Relaxed surfaces of Co18Ge3Au20 (P-3)

Miller indices refer to the conventional cell with roughly a = 5.0 Å, c = 27.6 Å. A slab's termination, or an adsorbate's site, needn't be the most stable one. Unless it was free, the lattice is the bulk crystal's, which may come from another functional.

A (0001) slab (40 Au, 36 Co and 6 Ge atoms, net moment 64.6 μB), relaxed in r2SCAN with the first 58 atoms held:
82
Lattice="4.9926 0 0 0 8.6474 0 0 0 39.4328" pbc="T T F"
Au 1.649 0.025 12.002
Au 4.146 1.416 12.002
Au 1.693 2.883 12.002
Au 4.146 4.349 12.002
Au 1.65 5.74 12.002
Au 4.19 7.206 12.002
Au 0 2.882 14.294
Au 2.496 7.206 14.294
Au 0 0 14.537
Au 2.496 4.324 14.537
Au 2.496 1.441 14.561
Au 0 5.765 14.561
Co 1.238 0.714 16.883
Co 3.755 0.715 16.883
Ge 0 2.882 16.871
Co 2.496 2.895 16.883
Co 1.259 5.039 16.883
Co 3.734 5.038 16.883
Ge 2.496 7.206 16.871
Co 4.992 7.218 16.883
Co 0 1.416 18.933
Co 2.496 1.441 18.935
Co 1.27 3.616 18.933
Co 3.722 3.616 18.933
Co 2.496 5.739 18.933
Co 0 5.765 18.935
Co 1.226 7.939 18.933
Co 3.766 7.94 18.933
Co 0 0 20.942
Co 2.496 0 20.942
Co 1.248 2.162 20.942
Co 3.744 2.162 20.942
Co 0 4.324 20.942
Co 2.496 4.324 20.942
Co 1.248 6.486 20.942
Co 3.744 6.486 20.942
Co 0 2.882 22.949
Co 2.496 7.206 22.949
Co 1.226 0.708 22.951
Co 3.767 0.708 22.951
Co 2.496 2.908 22.951
Co 1.27 5.032 22.951
Co 3.722 5.031 22.951
Co 0 7.232 22.951
Co 0.001 1.429 25.001
Ge 2.496 1.441 25.013
Co 1.258 3.61 25.001
Co 3.733 3.609 25.001
Ge 0 5.765 25.013
Co 2.497 5.753 25.001
Co 1.237 7.932 25.001
Co 3.755 7.934 25.001
Au 0 0 27.347
Au 0 2.882 27.323
Au 2.496 4.324 27.347
Au 2.496 7.206 27.323
Au 2.496 1.441 27.59
Au 0 5.765 27.59
Au 3.441 1.227 6.889
Au 0.961 2.952 6.905
Ge 3.386 3.876 7.038
Ge 0.856 0.277 7.071
Au 0.128 5.739 7.133
Au 2.634 7.101 7.132
Au 0.87 1.415 9.513
Au 3.368 2.889 9.507
Au 0.825 7.213 9.526
Au 0.863 4.301 9.609
Au 3.328 5.742 9.559
Au 3.35 8.643 9.612
Au 0.803 1.443 29.87
Au 3.346 2.908 29.87
Au 0.847 4.297 29.869
Au 3.299 5.766 29.87
Au 0.85 7.231 29.869
Au 3.344 8.621 29.869
Au 1.666 0.004 32.336
Au 4.158 1.441 32.337
Au 1.667 2.879 32.335
Au 4.162 4.327 32.337
Au 1.661 5.764 32.338
Au 4.164 7.203 32.335
